Relaxed surfaces of MnAg7O12 (F-43m)

Miller indices refer to the conventional cell with roughly a = 10.0 Å. A slab's termination, or an adsorbate's site, needn't be the most stable one. Unless it was free, the lattice is the bulk crystal's, which may come from another functional.

A (111) slab (14 Ag, 2 Mn and 24 O atoms), relaxed in r2SCAN with the first 19 atoms held:
40
Lattice="7.0963 0 0 -3.5482 6.1456 0 0 0 24.4243" pbc="T T F"
O -1.546 3.205 9.814
O 1.546 3.205 9.814
O 0 5.882 9.814
Ag 3.548 2.049 10.631
Ag 0 2.057 10.625
Ag -1.767 5.117 10.625
Ag 1.767 5.117 10.625
O 1.591 0.919 11.43
O 5.505 0.919 11.43
O 3.548 4.308 11.43
O 0 2.586 12.994
O -1.308 4.852 12.994
O 1.308 4.852 12.994
O 3.548 2.049 13.084
Ag 1.782 1.029 13.534
Ag 5.315 1.029 13.534
Mn 0 4.097 13.528
Ag 3.548 4.089 13.534
O 0 0 14.028
O 1.325 0.765 6.724
O 5.771 0.765 6.724
O 3.548 4.615 6.724
Mn 0 0 7.233
O 0 4.097 7.269
Ag -1.767 3.077 7.688
Ag 1.767 3.077 7.688
Ag 0 6.138 7.688
O 3.548 2.049 8.037
O 0 0 8.847
O 0 4.097 15.107
O 2.006 1.158 15.64
O 5.09 1.158 15.64
O 3.548 3.829 15.64
Ag -1.765 3.078 16.391
Ag 1.765 3.078 16.391
Ag 0 6.135 16.391
Ag 0 0 16.452
O 0 2.259 17.017
O -1.592 5.016 17.017
O 1.592 5.016 17.017

A (111) slab (14 Ag, 2 Mn and 24 O atoms), relaxed in r2SCAN with the first 16 atoms held:
40
Lattice="7.0963 0 0 -3.5482 6.1456 0 0 0 25.511" pbc="T T F"
Mn 0 0 10.915
Ag -1.767 3.077 10.921
Ag 1.767 3.077 10.921
Ag 0 6.137 10.921
O 3.548 2.049 11.415
O 0 0 12.517
O -1.546 3.205 12.994
O 1.546 3.205 12.994
O 0 5.882 12.994
Ag 3.548 2.049 13.812
Ag 0 2.057 13.806
Ag -1.767 5.117 13.806
Ag 1.767 5.117 13.806
O 1.591 0.919 14.611
O 5.505 0.919 14.611
O 3.548 4.308 14.611
O 0 1.795 7.462
O -1.994 5.248 7.462
O 1.994 5.248 7.462
Ag 0 4.097 8.002
Ag 1.757 1.015 8.052
Ag 5.339 1.015 8.052
Ag 3.548 4.116 8.052
O 3.548 0.255 8.762
O 1.995 2.945 8.762
O 5.101 2.945 8.762
O 1.313 0.758 10.407
O 5.784 0.758 10.407
O 3.548 4.63 10.407
O 0 4.097 10.511
O 3.548 2.049 16.67
Ag 1.757 1.015 16.763
Ag 5.339 1.015 16.763
Ag 3.548 4.116 16.763
O 0 0 16.926
O 0 2.576 17.429
O -1.317 4.858 17.429
O 1.317 4.858 17.429
Mn 0 4.097 17.998
O 0 4.097 19.562

A (110) slab (21 Ag, 3 Mn and 36 O atoms), relaxed in r2SCAN:
60
Lattice="7.0963 0 0 0 10.0357 0 0 0 25.4104" pbc="T T F"
O 0 9.098 7.215
O 3.548 8.568 7.694
O 0 6.504 7.817
Ag 1.741 7.565 7.754
Ag 5.355 7.565 7.754
Mn 0 0.084 8.507
O 1.329 0.967 8.496
O 5.767 0.967 8.496
Ag 3.548 0.004 9.161
O 1.95 3.674 9.254
O 5.146 3.674 9.254
Ag 0 4.938 9.272
Ag 3.548 4.93 9.286
O 2.065 6.307 9.381
O 5.032 6.307 9.381
O 0 9.233 9.863
O 3.548 1.392 10.718
Ag 1.756 2.475 10.897
Ag 5.341 2.475 10.897
O 3.548 8.558 10.863
Ag 1.763 7.556 11.008
Ag 5.333 7.556 11.008
O 0 3.568 11.084
O 0 6.529 11.193
O 3.548 3.993 11.434
Ag 3.548 0.035 12.705
Ag 0 0.062 12.705
O 1.527 1.413 12.705
O 5.57 1.413 12.705
Mn 3.548 4.947 12.705
Ag 0 5.005 12.705
O 2.231 5.863 12.705
O 4.865 5.863 12.705
O 1.517 8.746 12.705
O 5.579 8.746 12.705
O 3.548 3.993 13.976
O 0 6.529 14.217
O 0 3.568 14.327
Ag 1.763 7.556 14.403
Ag 5.333 7.556 14.403
Ag 1.756 2.475 14.514
Ag 5.341 2.475 14.514
O 3.548 8.558 14.547
O 3.548 1.392 14.692
O 0 9.233 15.547
O 2.065 6.307 16.03
O 5.032 6.307 16.03
Ag 0 4.938 16.139
Ag 3.548 4.93 16.125
Ag 3.548 0.004 16.249
O 1.95 3.674 16.157
O 5.146 3.674 16.157
Mn 0 0.084 16.904
O 1.329 0.967 16.914
O 5.767 0.967 16.914
O 0 6.504 17.593
Ag 1.741 7.565 17.656
Ag 5.355 7.565 17.656
O 3.548 8.568 17.716
O 0 9.098 18.196

A (331) slab (35 Ag, 5 Mn and 60 O atoms), relaxed in r2SCAN with the first 42 atoms held:
100
Lattice="7.0963 0 0 3.5482 15.4661 0 0 0 27.5277" pbc="T T F"
O 2.002 7.89 11.508
O 5.094 7.89 11.508
Ag 3.548 6.522 11.831
Ag 7.096 6.512 11.833
Ag 5.33 14.247 11.84
Ag 8.863 14.247 11.84
O 7.096 15.361 11.805
O 7.096 0.427 11.923
O 3.548 13.108 11.913
O 1.957 5.165 12.151
O 5.139 5.165 12.151
O 7.096 10.796 12.168
O 3.548 10.373 12.511
O 1.308 2.528 12.772
O 5.788 2.528 12.772
Ag 3.548 1.618 12.987
Mn 7.096 1.628 12.984
Ag 5.315 9.359 12.977
Ag 8.878 9.359 12.977
O 7.096 8.308 13.421
O 5.551 13.588 13.811
O 8.642 13.588 13.811
Ag 1.767 4.479 14.143
Ag 5.33 4.479 14.143
O 7.096 5.593 14.107
Ag 3.548 12.21 14.136
Ag 7.096 12.22 14.133
O 3.548 3.34 14.216
O 3.548 6.125 14.226
O 7.096 1.028 14.47
O 5.505 10.863 14.453
O 8.688 10.863 14.453
O 3.548 0.604 14.814
O 2.24 8.227 15.075
O 4.856 8.227 15.075
Mn 3.548 7.326 15.287
Ag 7.096 7.316 15.289
Ag 5.33 15.057 15.28
Ag 8.863 15.057 15.28
O 3.548 14.006 15.723
O 1.546 3.82 16.113
O 5.551 3.82 16.113
O 3.548 4.743 6.818
O 7.096 4.047 7.226
Ag 1.811 3.12 7.558
Ag 5.285 3.12 7.558
O 2.219 6.897 7.677
O 4.878 6.897 7.677
O 3.548 2.129 7.787
Mn 3.548 5.997 7.861
Ag 7.096 5.721 8.408
O 1.5 2.138 9.373
O 5.596 2.138 9.373
O 3.548 5.381 9.359
O 7.096 7.429 9.495
Ag 5.288 8.488 9.461
Ag 8.905 8.488 9.461
O 3.548 9.618 9.474
Ag 3.548 0.796 9.603
Ag 7.096 0.78 9.634
O 7.096 10.063 9.594
O 5.168 15.038 9.955
O 9.025 15.038 9.955
O 7.096 4.636 10.306
O 5.774 12.185 10.349
O 8.419 12.185 10.349
Mn 7.096 11.314 10.613
Ag 3.548 11.396 10.6
Ag 1.777 3.687 10.725
Ag 5.319 3.687 10.725
O 3.548 2.727 11.168
O 3.548 11.171 16.333
Ag 7.096 2.457 16.386
O 7.096 9.103 16.413
Ag 5.318 10.146 16.387
Ag 8.874 10.146 16.387
Ag 3.548 2.403 16.457
O 1.607 1.196 16.561
O 5.489 1.196 16.561
O 3.548 6.676 16.731
O 7.096 12.072 17.012
O 7.096 6.267 17.185
Ag 1.786 5.238 17.581
Ag 5.311 5.238 17.581
Ag 3.548 13.034 17.567
O 3.548 4.22 17.837
O 5.769 14.111 17.939
O 8.424 14.111 17.939
Mn 7.096 13.245 18.13
O 5.034 9.269 18.269
O 9.159 9.269 18.269
Ag 7.096 7.991 18.641
Ag 3.548 7.944 18.68
O 1.976 6.696 18.975
O 5.12 6.696 18.975
O 3.548 11.925 19.328
Ag 5.356 10.932 19.478
Ag 8.837 10.932 19.478
O 7.096 9.885 19.641
O 7.096 12.541 19.622

A (100) slab (21 Ag, 3 Mn and 36 O atoms), relaxed in r2SCAN with the first 30 atoms held:
60
Lattice="7.0963 0 0 0 7.0963 0 0 0 30.3787" pbc="T T F"
O 2.002 0 11.727
O 5.094 0 11.727
O 0 1.957 11.759
O 0 5.139 11.759
O 2.24 3.548 12.218
O 4.856 3.548 12.218
Ag 0 0 13.143
Ag 3.548 0 13.133
Mn 3.548 3.548 13.143
Ag 0 3.548 13.153
O 3.548 2.24 14.068
O 3.548 4.856 14.068
O 1.957 0 14.527
O 5.139 0 14.527
O 0 2.002 14.559
O 0 5.094 14.559
Ag 1.767 1.782 15.652
Ag 5.33 1.782 15.652
Ag 1.767 5.315 15.652
Ag 5.33 5.315 15.652
O 1.546 3.548 16.745
O 5.551 3.548 16.745
O 3.548 1.591 16.777
O 3.548 5.505 16.777
O 1.308 0 17.236
O 5.788 0 17.236
Mn 0 0 18.161
Ag 3.548 0 18.171
Ag 0 3.548 18.15
Ag 3.548 3.548 18.161
O 1.356 0 6.864
O 5.741 0 6.864
Mn 0 0 7.722
Ag 3.548 0 8.09
Ag 0 3.548 8.298
O 0 1.312 8.679
O 0 5.784 8.679
O 3.548 1.488 9.678
O 1.635 3.548 9.689
O 5.461 3.548 9.689
O 3.548 5.609 9.678
Ag 1.812 1.777 10.666
Ag 5.285 1.777 10.666
Ag 1.812 5.319 10.666
Ag 5.285 5.319 10.666
O 0 1.313 19.08
O 0 5.784 19.08
O 3.548 1.58 19.604
O 1.636 3.548 19.618
O 5.46 3.548 19.618
O 3.548 5.516 19.604
Ag 1.825 1.82 20.691
Ag 5.272 1.82 20.691
Ag 1.825 5.277 20.691
Ag 5.272 5.277 20.691
O 1.98 0 21.718
O 5.117 0 21.718
O 0 1.983 21.763
O 0 5.114 21.763
Ag 0 0 21.965
